Relaxed crystal structures

Fe6GeSi (Fm-3m), relaxed in r2SCAN:
{"group": "Fm-3m", "cell": {"a": 7.263}, "sites": [["Si", "4a", 0, 0, 0], ["Ge", "4b", 0.5, 0.5, 0.5], ["Fe", "24d", 0, 0.25, 0.25]]}
